Relaxed point defects in Ag2HgGeTe2S2 (Pmn21)

Each is one defect in a periodic cell, named by the atoms that it adds and removes. Nearby atoms may have rearranged, and its site needn't be the most stable one. Unless it was free, the lattice is the bulk crystal's, which may come from another functional.

One interstitial Te atom (Ag12Ge6Hg6S12Te13, charge -1, atomic moments summing to 0.7 μB), relaxed in r2SCAN+rVV10:
49
Lattice="0 7.2984 -6.8824 8.6016 0 -6.8824 -8.6016 -7.2984 -6.8824" pbc="T T T"
S -0.004 -1.124 -17.886
Ge 0.293 0.945 -16.843
Te 1.898 -1.289 -15.075
S -0.46 1.401 -14.688
Te 6.415 4.919 -14.71
Te -2.283 -2.718 -14.495
S -4.256 0.572 -14.386
S 4.194 1.252 -14.181
Ag -1.882 -5.485 -13.87
Ag 1.803 2.001 -13.796
Ge -4.365 -1.465 -13.581
Hg -0.37 -1.018 -13.363
S 4.293 5.752 -11.456
Te 2.185 -5.054 -11.385
S -4.381 -1.356 -11.375
Te -2.017 2.215 -11.397
S 4.239 -1.11 -11.324
Te -1.839 -5.183 -11.126
Te 2.001 2.369 -11.062
Te 6.705 2.4 -11.061
S 0.019 -1.107 -10.855
Ag -6.527 -2.605 -10.774
Ag -2.262 -2.518 -10.684
Ag 2.208 -2.42 -10.485
Ag 2.098 5.101 -10.379
Ag 6.456 5.131 -10.291
Ge -0.054 1.066 -10.134
Hg 4.335 1.154 -10.113
Hg -3.878 -6.686 -9.955
Hg -4.217 1.408 -9.836
Ag -6.555 -4.105 -8.323
Ag -2.148 -4.128 -8.256
S -8.274 -6.021 -7.997
Te -2.214 -1.422 -8.043
S -0.028 1.311 -7.892
Te 2.3 -2.516 -7.713
Te 2.147 4.67 -7.666
S 4.423 0.905 -7.479
Ag 2.207 1.977 -7
Ag -2.161 2.286 -6.927
Ge 4.354 -1.24 -6.794
Ge -4.493 -1.091 -6.709
Hg 0.033 6.302 -6.671
Te -4.398 -3.879 -6.602
Hg 0.228 -1.064 -6.603
Te 2.306 2.007 -4.217
S -0.099 -1.121 -4.061
Ag -2.334 -2.441 -3.737
Ge 0.083 1.002 -3.333

One interstitial Ag atom (Ag13Ge6Hg6S12Te12, charge +1), relaxed in r2SCAN+rVV10:
49
Lattice="0 7.2984 -6.8824 8.6016 0 -6.8824 -8.6016 -7.2984 -6.8824" pbc="T T T"
S -0.012 -0.955 -17.983
Ge -0.025 1.135 -17.144
Ag 4.291 3.608 -16.165
S -0.044 -6.014 -14.937
S 0.051 1.282 -14.915
Te -2.229 -2.431 -14.694
Te 2.259 -2.481 -14.63
Te 6.398 4.951 -14.569
S -4.269 0.958 -14.532
Ag 2.265 2.144 -14.005
Ag -2.161 -5.127 -13.91
Ag -2.107 2.097 -13.932
Ge -4.275 -1.155 -13.788
Hg 0.016 -1.065 -13.713
S -4.295 -1.404 -11.548
S 4.298 -1.24 -11.501
S 4.296 6.091 -11.473
Te 1.985 2.459 -11.264
Te -2.041 -4.863 -11.185
Te 2.019 -4.882 -11.248
Te -2.081 2.395 -11.196
Te 6.54 2.43 -11.228
S 0.03 -0.955 -11.103
Ag -6.476 -2.109 -10.46
Ag -2.108 -2.135 -10.534
Ag 2.148 5.182 -10.521
Ag 6.423 5.159 -10.544
Ag 2.152 -2.137 -10.43
Hg -4.373 0.842 -10.368
Hg -4.36 -6.169 -10.263
Ge -0.007 1.131 -10.28
Hg 4.227 1.128 -10.301
S 0.002 1.312 -8.045
Te -2.287 -2.492 -7.813
Te 2.302 4.813 -7.81
Te 2.214 -2.363 -7.659
S -4.255 0.882 -7.726
S 4.321 0.997 -7.685
Ag -6.448 -5.229 -7.103
Ag -2.182 2.183 -7.094
Ag 2.17 2.088 -7.022
Ge -4.305 -1.193 -6.853
Ge 4.309 -1.065 -6.818
Hg -0.224 -0.944 -6.793
Hg 0.233 6.34 -6.779
Te 1.986 2.461 -4.323
S -0.017 -0.971 -4.227
Ag -2.169 -2.118 -3.578
Ge -0.037 1.13 -3.413

One interstitial Hg atom (Ag12Ge6Hg7S12Te12, charge +2), relaxed in r2SCAN+rVV10:
49
Lattice="0 7.2984 -6.8824 8.6016 0 -6.8824 -8.6016 -7.2984 -6.8824" pbc="T T T"
S -0.011 -0.949 -17.974
Ge -0.003 1.151 -17.136
Hg 4.211 3.637 -16.087
S 0.141 1.295 -14.914
Te -2.205 -2.417 -14.737
Te 2.225 -2.509 -14.637
S -4.252 0.95 -14.54
Te 6.368 4.892 -14.534
Ag 2.386 2.256 -14.06
Ag -2.055 2.024 -13.984
Ag -2.176 -5.07 -13.886
Ge -4.257 -1.175 -13.825
Hg 0.015 -1.05 -13.721
S -4.296 -1.478 -11.589
S 4.285 -1.209 -11.489
S 4.27 6.105 -11.478
Te 2.076 -4.909 -11.274
Te 1.974 2.46 -11.305
Te -2.015 -4.845 -11.167
Te -2.075 2.346 -11.246
Te 6.546 2.44 -11.202
S 0.016 -0.969 -11.113
Ag 2.105 5.186 -10.576
Ag 6.401 5.176 -10.598
Ag -6.471 -2.107 -10.464
Ag -2.12 -2.115 -10.487
Ag 2.124 -2.12 -10.419
Hg -4.312 0.738 -10.375
Hg -4.355 -6.142 -10.282
Ge 0.007 1.121 -10.3
Hg 4.211 1.173 -10.3
S 0.059 1.353 -8.067
S 8.523 1.259 -8.016
Te 2.313 4.799 -7.868
Te -2.305 -2.524 -7.782
S -4.234 0.821 -7.738
S 4.35 0.991 -7.695
Te 2.083 -2.258 -7.612
Ag -6.442 -5.259 -7.152
Ag -2.142 2.07 -7.038
Ag 2.228 2.109 -7.004
Ge -4.343 -1.246 -6.834
Ge 4.28 -1.057 -6.817
Hg -0.459 -0.768 -6.727
Hg 0.426 6.41 -6.705
Te 1.965 2.45 -4.314
S -0.073 -0.972 -4.213
Ag -2.191 -2.189 -3.568
Ge -0.048 1.123 -3.379

One interstitial Hg atom (Ag12Ge6Hg7S12Te12, charge +1, atomic moments summing to 0.7 μB), relaxed in r2SCAN+rVV10:
49
Lattice="0 7.2984 -6.8824 8.6016 0 -6.8824 -8.6016 -7.2984 -6.8824" pbc="T T T"
S -0.005 -0.978 -17.957
Ge -0.024 1.119 -17.16
Hg 4.237 3.564 -16.055
S -0.052 -5.98 -14.924
S 0.13 1.286 -14.934
Te -2.219 -2.424 -14.719
Te 2.247 -2.5 -14.613
S -4.229 0.95 -14.552
Te 6.449 4.968 -14.485
Ag -2.045 2.06 -13.997
Ag 2.323 2.256 -14.023
Ag -2.161 -5.088 -13.875
Ge -4.266 -1.166 -13.809
Hg 0.014 -1.046 -13.733
S -4.297 -1.441 -11.572
S 4.31 -1.254 -11.468
S 4.272 6.082 -11.477
Te 1.985 -4.925 -11.323
Te -2.03 2.344 -11.27
Te 2.016 2.449 -11.272
Te -2.046 -4.858 -11.152
Te 6.537 2.431 -11.227
S 0.024 -0.982 -11.119
Ag 2.101 5.181 -10.561
Ag 6.408 5.161 -10.576
Ag -2.124 -2.112 -10.49
Ag 2.131 -2.163 -10.432
Ag -6.461 -2.126 -10.439
Hg -4.359 0.814 -10.412
Hg -4.374 -6.176 -10.288
Ge 0.023 1.113 -10.319
Hg 4.241 1.112 -10.289
S 0.032 1.376 -8.089
Te -2.287 -2.492 -7.78
Te 2.292 4.847 -7.84
S -4.264 0.837 -7.731
S 4.342 1.009 -7.676
Te 2.087 -2.23 -7.613
Ag -6.412 -5.269 -7.166
Ag -2.166 2.103 -7.074
Ag 2.201 2.138 -7.031
Ge -4.322 -1.222 -6.819
Ge 4.296 -1.055 -6.822
Hg -0.339 -0.803 -6.754
Hg 0.247 6.381 -6.751
Te 1.968 2.452 -4.329
S -0.072 -0.964 -4.205
Ag -2.158 -2.217 -3.516
Ge -0.053 1.134 -3.39

One interstitial Ge atom (Ag12Ge7Hg6S12Te12, charge +4), loosely relaxed in r2SCAN+rVV10:
49
Lattice="0 7.2984 -6.8824 8.6016 0 -6.8824 -8.6016 -7.2984 -6.8824" pbc="T T T"
S -0.022 -0.919 -18.011
Ge 0.078 1.218 -17.32
S 0.193 1.338 -15.031
Te 6.246 4.792 -14.669
Te -2.607 -2.78 -14.564
Hg -0.94 -0.762 -14.634
S -4.095 0.913 -14.552
Te 2.096 -2.248 -14.47
Ag -1.966 2.152 -13.893
Ge -4.444 -1.139 -13.71
Ag 2.319 1.999 -13.615
Ge 1.956 -0.347 -12.51
S 4.088 -1.109 -11.671
S -4.322 -1.254 -11.475
Te 2.112 -4.852 -11.428
S 4.294 5.944 -11.372
Te -2.011 -4.84 -11.222
Te -1.933 2.48 -11.172
Te 6.644 2.492 -11.243
Te -6.472 -4.744 -10.98
S 0.235 -0.88 -11.046
Te 2.214 2.506 -10.936
Ag -2.065 -2.075 -10.764
Ag -6.488 -1.993 -10.36
Hg -4.289 1.131 -10.409
Ag 6.505 5.177 -10.369
Ag 2.04 5.306 -10.444
Hg -4.237 -6.295 -10.305
Ag 2.154 -2.436 -10.182
Ge 0.074 1.24 -10.094
Hg 4.645 1.097 -9.987
S -8.506 -5.955 -8.015
Te -2.131 -2.476 -7.975
S 0.108 1.26 -7.876
S -4.206 0.949 -7.803
Te 2.079 4.896 -7.727
Te 2.194 -2.633 -7.512
S 4.182 0.839 -7.502
Ag -6.223 -5.09 -7.323
Ge -4.129 -1.182 -7.098
Ag -2.12 2.059 -7.055
Ag 6.502 1.604 -6.944
Ag 2.214 2.285 -6.826
Hg -0.205 6.299 -6.85
Ge 4.263 -1.272 -6.719
Hg -0.03 -1.07 -6.692
S -0.145 -0.92 -4.148
Ag -2.367 -2.06 -3.607
Ge 0.035 1.194 -3.368

One interstitial Ge atom (Ag12Ge7Hg6S12Te12, charge +2), relaxed in r2SCAN+rVV10:
49
Lattice="0 7.2984 -6.8824 8.6016 0 -6.8824 -8.6016 -7.2984 -6.8824" pbc="T T T"
S 0.002 -0.967 -17.949
Ge -0.01 1.134 -17.116
Ge 4.273 3.621 -15.958
S 0.106 1.296 -14.891
Te -2.215 -2.434 -14.716
Te 2.234 -2.51 -14.602
Te 6.412 4.97 -14.566
S -4.257 0.948 -14.506
Ag -2.073 2.089 -13.953
Ag 2.344 2.188 -13.99
Ag -2.213 -5.1 -13.89
Ge -4.268 -1.186 -13.817
Hg 0.005 -1.049 -13.709
S -4.301 -1.507 -11.587
S 4.318 -1.183 -11.506
S 4.279 6.063 -11.479
Te 2.038 -4.914 -11.253
Te 1.982 2.474 -11.265
Te -2.034 -4.89 -11.169
Te -2.071 2.346 -11.21
Te 6.565 2.449 -11.248
S 0.06 -0.993 -11.093
Ag 2.101 5.22 -10.555
Ag 6.414 5.174 -10.557
Ag -2.094 -2.155 -10.548
Ag 2.22 -2.165 -10.459
Hg -4.359 0.744 -10.464
Ag -6.471 -2.166 -10.434
Ge 0.013 1.105 -10.297
Hg 4.246 1.201 -10.318
Hg -4.349 -6.188 -10.229
S 8.499 1.311 -8.072
S 0.036 1.36 -8.063
Te -2.295 -2.498 -7.826
S -4.256 0.849 -7.798
Te 2.264 4.846 -7.849
Te 2.17 -2.333 -7.681
S 4.309 0.99 -7.705
Ag -6.471 -5.281 -7.127
Ag -2.212 2.162 -7.1
Ag 2.203 2.151 -7.021
Ge -4.329 -1.222 -6.86
Ge 4.296 -1.049 -6.81
Hg -0.44 -0.767 -6.762
Hg 0.429 6.536 -6.664
S -0.094 -1 -4.251
Te 2.001 2.418 -4.319
Ag -2.218 -2.204 -3.559
Ge -0.042 1.109 -3.428

One interstitial Ge atom (Ag12Ge7Hg6S12Te12, charge +3, atomic moments summing to 0.7 μB), loosely relaxed in r2SCAN+rVV10:
49
Lattice="0 7.2984 -6.8824 8.6016 0 -6.8824 -8.6016 -7.2984 -6.8824" pbc="T T T"
S -0.017 -0.931 -17.984
Ge 0.045 1.198 -17.275
S 0.172 1.325 -14.994
Te 6.259 4.847 -14.69
Te -2.61 -2.781 -14.569
Hg -0.844 -0.839 -14.586
S -4.103 0.917 -14.559
Te 2.145 -2.338 -14.498
Ag -1.99 2.144 -13.877
Ge -4.43 -1.127 -13.697
Ag 2.334 2.04 -13.648
Ge 1.931 -0.356 -12.524
S 4.154 -1.141 -11.636
S -4.319 -1.225 -11.459
Te 2.073 -4.845 -11.351
S 4.319 5.943 -11.406
Te -2.043 -4.871 -11.195
Te -1.966 2.482 -11.167
Te 6.635 2.487 -11.219
S 0.126 -0.887 -11.076
Te 2.162 2.518 -10.932
Ag -2.12 -2.128 -10.695
Ag -6.474 -2.052 -10.388
Ag 6.501 5.163 -10.363
Ag 2.104 5.343 -10.404
Hg -4.312 -6.305 -10.298
Ag 2.15 -2.319 -10.271
Hg -4.317 1.145 -10.347
Ge 0.033 1.221 -10.128
Hg 4.557 1.118 -10.047
S -8.489 -5.96 -8.034
Te -2.121 -2.478 -7.922
S 0.057 1.28 -7.907
S -4.183 0.94 -7.755
Te 2.1 4.913 -7.706
Te 2.229 -2.585 -7.586
S 4.23 0.885 -7.526
Ag -6.24 -5.165 -7.208
Ge -4.137 -1.198 -7.062
Ag -2.125 2.152 -7.035
Ag 6.544 1.633 -6.932
Ag 2.195 2.24 -6.918
Hg -0.172 6.295 -6.822
Ge 4.269 -1.226 -6.749
Hg 0.03 -1.05 -6.746
S -0.081 -0.929 -4.191
Te 2.102 2.516 -4.194
Ag -2.279 -2.045 -3.635
Ge 0.035 1.176 -3.386

One interstitial Ge atom (Ag12Ge7Hg6S12Te12, charge +1, atomic moments summing to 0.6 μB), relaxed in r2SCAN+rVV10:
49
Lattice="0 7.2984 -6.8824 8.6016 0 -6.8824 -8.6016 -7.2984 -6.8824" pbc="T T T"
S -0.003 -0.968 -17.968
Ge -0.009 1.128 -17.13
Ge 4.295 3.547 -15.88
S 0.054 1.231 -14.902
Te -2.236 -2.44 -14.727
S -4.275 0.958 -14.516
Te 6.429 4.976 -14.439
Ag -2.096 2.134 -14.004
Ag 2.217 2.14 -13.977
Ag -2.208 -5.109 -13.881
Ge -4.281 -1.177 -13.831
Hg 0.065 -1.155 -13.752
S -4.323 -1.451 -11.596
S 4.284 6.106 -11.46
S 4.349 -1.354 -11.398
Te -2.003 2.416 -11.261
Te 6.526 2.401 -11.252
Te -2.033 -4.867 -11.167
Te 2 -4.857 -11.248
Te 2.045 2.428 -11.243
S 0.034 -0.985 -11.129
Ag -2.125 -2.118 -10.56
Hg -4.319 0.848 -10.57
Ag 6.416 5.129 -10.581
Ag 2.114 5.182 -10.589
Ag -6.481 -2.158 -10.426
Ag 2.16 -2.122 -10.376
Hg 4.254 0.993 -10.333
Ge 0.02 1.107 -10.329
Hg -4.355 -6.163 -10.238
S 0.047 1.333 -8.09
S 8.504 1.336 -8.078
S -4.274 1.055 -7.903
Te 2.255 4.854 -7.864
Te -2.321 -2.472 -7.844
Te -6.293 -2.524 -7.724
S 4.302 1.024 -7.705
Te 2.168 -2.328 -7.607
Ag -6.481 -5.266 -7.105
Ag -2.147 2.113 -7.11
Ag 2.18 2.158 -7.031
Ge -4.311 -1.089 -6.806
Ge 4.291 -1.017 -6.805
Hg -0.394 -0.843 -6.785
Hg 0.374 6.52 -6.708
Te 1.986 2.434 -4.329
S -0.073 -0.99 -4.242
Ag -2.13 -2.216 -3.41
Ge -0.049 1.116 -3.433

S in place of one Ag atom (Ag11Ge6Hg6S13Te12, charge +1), loosely relaxed in r2SCAN+rVV10:
48
Lattice="0 7.2984 -6.8824 8.6016 0 -6.8824 -8.6016 -7.2984 -6.8824" pbc="T T T"
S 0.026 -0.978 -18.004
Ge -0.128 1.089 -17.15
S -0.239 1.279 -14.959
S 0.004 -6.01 -14.934
Te -2.256 -2.461 -14.672
Te 2.294 -2.46 -14.647
S -4.371 0.962 -14.565
Te 6.331 4.94 -14.602
S 4.223 0.932 -14.071
Ag -2.139 -5.178 -13.959
Ag -2.303 2.319 -13.992
Ge -4.299 -1.159 -13.83
Hg 0.028 -1.033 -13.835
S 2.363 1.403 -13.409
S -4.297 -1.18 -11.574
S 4.368 6.11 -11.448
S 4.251 -1.565 -11.322
Te -2.087 -4.846 -11.242
S 0.003 -0.969 -11.174
Te 6.552 2.4 -11.184
Te -1.915 2.561 -11.243
Te 1.833 -4.718 -11.128
Te 2.25 2.375 -11.094
Hg -4.381 1.314 -10.947
Ag -2.178 -2.125 -10.61
Ag -6.387 -2.071 -10.483
Ag 6.488 5.147 -10.507
Ag 2.219 5.251 -10.504
Hg -4.374 -6.142 -10.273
Ge -0.009 1.087 -10.339
Ag 2.036 -2.017 -10.178
Hg 4.555 0.731 -10.161
S -0.087 1.289 -8.108
Te -2.253 -2.285 -7.839
Te 2.247 4.797 -7.802
S 4.281 1.002 -7.632
Te 2.308 -2.561 -7.544
Ag 2.07 2.046 -7.068
Ag -2.137 2.261 -7.056
Ag -6.484 -5.156 -6.95
Hg 0.104 -1.049 -6.873
Ge 4.268 -1.085 -6.799
Hg 0.052 6.272 -6.835
Ge -4.305 -1.289 -6.655
Te 2.001 2.518 -4.366
S 0.049 -0.925 -4.248
Ag -2.057 -2.016 -3.527
Ge 0.029 1.153 -3.402

S in place of one Hg atom (Ag12Ge6Hg5S13Te12, charge +2), loosely relaxed in r2SCAN+rVV10:
48
Lattice="0 7.2984 -6.8824 8.6016 0 -6.8824 -8.6016 -7.2984 -6.8824" pbc="T T T"
S -0.054 -1.003 -18.179
Ge -0.028 1.079 -17.421
S -0.12 1.144 -15.04
Te 6.306 4.796 -14.657
S -4.291 1.05 -14.551
Te -2.016 -2.236 -14.538
S 4.282 0.938 -14.472
S -0.135 -0.702 -14.06
Ag 2.064 2.008 -13.92
Ag -2.15 2.193 -13.875
Ag -2.046 -5.451 -13.819
Ge -4.267 -1.005 -13.691
S 4.222 -1.338 -11.46
S -4.334 -1.239 -11.471
S 4.332 6.026 -11.421
Te -2.056 -4.779 -11.176
Te -1.987 2.404 -11.154
Te 1.997 2.363 -11.176
Te 2.058 -4.836 -11.14
Te 6.519 2.431 -11.074
S 0.023 -1.019 -10.927
Ag -6.524 -2.089 -10.574
Ag 2.106 5.091 -10.618
Ag -2.178 -1.967 -10.459
Ag 6.477 5.148 -10.406
Hg -4.326 -6.231 -10.304
Ag 2.133 -2.137 -10.293
Ge 0.001 1.046 -10.164
Hg 4.238 0.994 -10.237
Hg -4.258 1.101 -10.201
S -8.512 -6.077 -7.998
Te -6.317 -2.408 -7.889
S -0.015 1.349 -7.932
Te 2.49 4.813 -7.873
Te -2.259 -2.431 -7.744
Te 2.254 -2.495 -7.611
S 4.324 0.935 -7.616
Hg 0.086 6.052 -7.093
Ag -6.416 -5.035 -7.016
Ag 2.203 2.149 -7.002
Ag -2.194 2.126 -6.928
Ge -4.317 -1.168 -6.805
Ge 4.334 -1.149 -6.779
Hg 0.014 -0.958 -6.796
Te 2.011 2.461 -4.281
S -0.034 -0.96 -4.192
Ag -2.206 -2.142 -3.627
Ge -0.017 1.125 -3.358

S in place of one Hg atom (Ag12Ge6Hg5S13Te12, charge +1, atomic moments summing to 0.7 μB), loosely relaxed in r2SCAN+rVV10:
48
Lattice="0 7.2984 -6.8824 8.6016 0 -6.8824 -8.6016 -7.2984 -6.8824" pbc="T T T"
S -0.008 -0.992 -18.124
Ge -0.036 1.109 -17.41
S -0.177 1.192 -15.054
Te -2.056 -2.207 -14.61
S -4.308 1.035 -14.583
Te 6.33 4.794 -14.646
S 4.286 0.942 -14.471
S -0.19 -0.672 -14.125
Ag 2.043 1.993 -13.93
Ag -2.218 2.201 -13.826
Ge -4.271 -1.013 -13.697
S 4.314 -1.338 -11.456
S -4.317 -1.229 -11.478
S 4.317 6.033 -11.452
Te -2.075 -4.778 -11.225
Te 1.95 2.392 -11.194
Te 2.042 -4.81 -11.143
Te -2.007 2.389 -11.116
Te 6.513 2.427 -11.052
S 0.023 -1.026 -10.928
Ag -6.475 -2.067 -10.48
Ag -2.185 -2.01 -10.45
Ag 2.14 5.114 -10.515
Ag 6.47 5.178 -10.479
Hg -4.355 -6.212 -10.343
Ag 2.178 -2.08 -10.342
Hg 4.18 1.003 -10.294
Ge -0.013 1.022 -10.167
Hg -4.304 1.094 -10.197
S -8.511 -6.075 -8.003
S -0.016 1.354 -7.933
Te -6.291 -2.416 -7.794
Te 2.46 4.792 -7.792
Te -2.213 -2.428 -7.737
S 4.313 0.908 -7.661
Te 2.28 -2.514 -7.649
Ag -6.413 -5.081 -7.001
Ag 6.536 1.785 -6.969
Ag 2.202 2.084 -6.985
Hg 0.083 6.075 -7.019
Ag -2.188 2.114 -6.898
Ge -4.262 -1.164 -6.803
Ge 4.329 -1.173 -6.809
Hg 0.058 -0.974 -6.825
Te 1.985 2.494 -4.285
S 0.013 -0.956 -4.208
Ag -2.123 -2.164 -3.615
Ge -0.016 1.121 -3.364

S in place of one Ge atom (Ag12Ge5Hg6S13Te12, charge +2), loosely relaxed in r2SCAN+rVV10:
48
Lattice="0 7.2984 -6.8824 8.6016 0 -6.8824 -8.6016 -7.2984 -6.8824" pbc="T T T"
S -0.056 -0.777 -17.964
S -0.06 1.072 -17.089
S -0.03 1.195 -15.052
S 0.023 -5.991 -14.926
Te 2.302 -2.459 -14.628
Te -2.251 -2.431 -14.611
S 4.309 0.927 -14.586
Te 6.293 4.81 -14.618
S -4.321 0.974 -14.547
Ag 2.119 2.016 -13.976
Ag -2.134 2.054 -13.942
Ag -2.084 -5.141 -13.837
Ge -4.297 -1.107 -13.715
Hg 0.032 -1.358 -13.476
S 4.396 -1.256 -11.478
S -4.327 -1.225 -11.47
S 4.341 6.06 -11.46
Te 1.964 -4.741 -11.178
Te 2.001 2.43 -11.249
Te -2.034 2.459 -11.228
Te 6.547 2.469 -11.159
Te -2.043 -4.871 -11.138
S -0.016 -0.987 -10.937
Ag -2.246 -2.158 -10.493
Ag -6.552 -2.032 -10.471
Ag 6.488 5.168 -10.475
Ag 2.276 -1.982 -10.423
Ag 2.178 5.16 -10.446
Hg -4.437 -6.256 -10.275
Hg -4.35 1.145 -10.343
Hg 4.264 1.089 -10.254
Ge -0.03 1.153 -10.238
S -0.031 1.321 -8.011
Te -2.217 -2.47 -7.748
Te 2.302 -2.473 -7.713
Te 2.344 4.758 -7.728
S 4.37 0.98 -7.636
Hg 0.03 6.161 -7.183
Ag -6.467 -5.135 -6.954
Ag 2.165 1.974 -7.027
Ag -2.195 2.088 -6.982
Ge -4.245 -1.147 -6.835
Hg 0.034 -1.051 -6.841
Ge 4.312 -1.103 -6.819
Te 2.003 2.543 -4.343
S 0.054 -0.911 -4.216
Ag -2.056 -2.123 -3.571
Ge -0.003 1.179 -3.405

S in place of one Ge atom (Ag12Ge5Hg6S13Te12, charge +1, atomic moments summing to 0.7 μB), loosely relaxed in r2SCAN+rVV10:
48
Lattice="0 7.2984 -6.8824 8.6016 0 -6.8824 -8.6016 -7.2984 -6.8824" pbc="T T T"
S -0.038 -0.98 -17.988
S -0.033 1.06 -17.016
S -0.025 1.324 -14.884
Te -2.257 -2.438 -14.612
Te 2.271 -2.447 -14.605
S 4.325 0.95 -14.57
Te 6.333 4.848 -14.643
S -4.291 0.954 -14.544
Ag -2.101 -5.165 -13.88
Ag -2.17 2.104 -13.852
Ag 2.177 2.055 -13.912
Ge -4.307 -1.132 -13.711
Hg 0.01 -1.11 -13.647
S 4.343 -1.257 -11.491
S -4.321 -1.24 -11.47
S 4.316 6.045 -11.472
Te 2.002 -4.754 -11.251
Te -2.006 -4.845 -11.175
Te 6.557 2.423 -11.18
Te 2.004 2.452 -11.204
S 0.002 -0.952 -11.064
Te -2.054 2.451 -11.144
Ag -6.503 -2.103 -10.461
Ag -2.188 -2.104 -10.51
Ag 2.204 -2.057 -10.469
Ag 6.455 5.13 -10.488
Ag 2.166 5.183 -10.452
Hg -4.316 -6.209 -10.293
Hg -4.409 1.137 -10.321
Hg 4.253 1.073 -10.259
Ge -0.02 1.142 -10.247
S -8.588 -6.042 -8.051
S 0.002 1.27 -8.016
Te -2.266 -2.46 -7.773
Te 2.289 -2.465 -7.743
Te 2.288 4.82 -7.737
S 4.353 0.964 -7.639
Ag -6.442 -5.195 -7.032
Ag -2.148 2.128 -7.022
Ag 2.177 2.062 -7.029
Hg 0.011 6.197 -6.872
Ge -4.278 -1.129 -6.845
Hg 0.012 -1.097 -6.843
Ge 4.313 -1.131 -6.829
Te 2.039 2.472 -4.318
S 0.027 -0.953 -4.233
Ag -2.116 -2.111 -3.606
Ge 0.008 1.133 -3.407

Te in place of one Ag atom (Ag11Ge6Hg6S12Te13, charge +3), loosely relaxed in r2SCAN+rVV10:
48
Lattice="0 7.2984 -6.8824 8.6016 0 -6.8824 -8.6016 -7.2984 -6.8824" pbc="T T T"
S 0.008 -0.95 -17.953
Ge -0.101 1.134 -17.175
S -0.233 1.363 -14.881
S 0.021 -5.951 -14.812
Te -2.362 -2.474 -14.76
Te 2.216 -2.416 -14.544
Te 2.265 2.15 -14.47
Te 6.343 4.775 -14.537
S -4.354 0.948 -14.446
Ag -2.212 -5.167 -13.95
Ge -4.358 -1.188 -13.763
Hg -0.16 -1.151 -13.788
Ag -2.336 2.235 -13.718
S -4.352 -1.408 -11.52
S 4.311 -1.343 -11.455
S 4.302 6.121 -11.472
Te 2.072 2.445 -11.428
Te -2.089 -4.868 -11.224
S -0.035 -0.988 -11.207
Te 6.608 2.428 -11.211
Te -1.969 2.572 -11.027
Te 2.092 -4.866 -10.889
Ag -2.143 -2.168 -10.573
Ag 6.431 5.17 -10.599
Ag 2.105 -2.031 -10.483
Hg -4.101 0.885 -10.514
Ag 2.248 5.106 -10.479
Ag -6.496 -2.149 -10.383
Hg 4.357 1.026 -10.354
Ge 0.01 1.072 -10.376
Hg -4.375 -6.153 -10.158
S 0.306 1.013 -8.155
Te -2.327 -2.468 -7.851
Te 2.192 4.811 -7.769
Te 2.099 -2.213 -7.721
S -3.961 0.915 -7.685
S 4.313 0.908 -7.745
Ag -1.693 2.002 -7.022
Ag 2.25 2.146 -6.992
Ag -6.43 -5.114 -6.85
Ge -4.313 -1.168 -6.799
Ge 4.355 -1.131 -6.807
Hg -0.016 6.294 -6.816
Hg -0.5 -0.985 -6.454
Te 2.026 2.475 -4.301
S 0.062 -0.946 -4.037
Ag -2.165 -1.932 -3.424
Ge 0.032 1.193 -3.284

Te in place of one Ag atom (Ag11Ge6Hg6S12Te13, charge +1), loosely relaxed in r2SCAN+rVV10:
48
Lattice="0 7.2984 -6.8824 8.6016 0 -6.8824 -8.6016 -7.2984 -6.8824" pbc="T T T"
S 0.014 -0.935 -18.032
Ge -0.15 1.112 -17.134
S 0.027 -5.945 -14.939
S -0.485 0.93 -14.924
Te -2.363 -2.508 -14.703
Te 6.365 4.99 -14.637
S -4.354 0.987 -14.489
Ag -2.119 -5.203 -13.935
Te 2.003 1.311 -13.911
Ag -2.283 2.289 -13.799
Ge -4.318 -1.122 -13.746
Hg -0.001 -1.563 -13.647
S -4.312 -1.262 -11.503
S 4.385 6.183 -11.489
S 4.286 -1.335 -11.432
Te 2.004 2.528 -11.361
Te -2.108 -4.846 -11.225
Te 6.55 2.478 -11.22
S 0.032 -1 -11.07
Te -2.044 2.494 -11.083
Te 1.919 -4.794 -10.989
Ag -2.17 -2.142 -10.536
Ag 6.483 5.203 -10.528
Ag 2.242 5.388 -10.483
Ag -6.473 -2.077 -10.433
Hg -4.372 1.101 -10.413
Hg 4.326 1.017 -10.338
Ge -0.022 1.099 -10.328
Hg -4.401 -6.135 -10.189
Ag 2.16 -2.05 -10.237
S 0.038 1.313 -8.101
Te -2.122 -2.407 -7.787
Te 2.258 4.849 -7.805
Te -6.203 -2.566 -7.747
S 4.316 1.094 -7.743
Te 2.409 -2.461 -7.57
S -4.113 0.875 -7.585
Ag -2.033 2.286 -7.075
Ag 2.16 2.124 -7.035
Hg 0.168 -1.007 -6.879
Ge 4.341 -0.967 -6.851
Hg 0.059 6.316 -6.868
Ag -6.489 -5.238 -6.807
Ge -4.184 -1.243 -6.782
S 0.024 -0.898 -4.252
Te 2.003 2.521 -4.343
Ag -2.11 -2.007 -3.583
Ge -0.005 1.183 -3.411
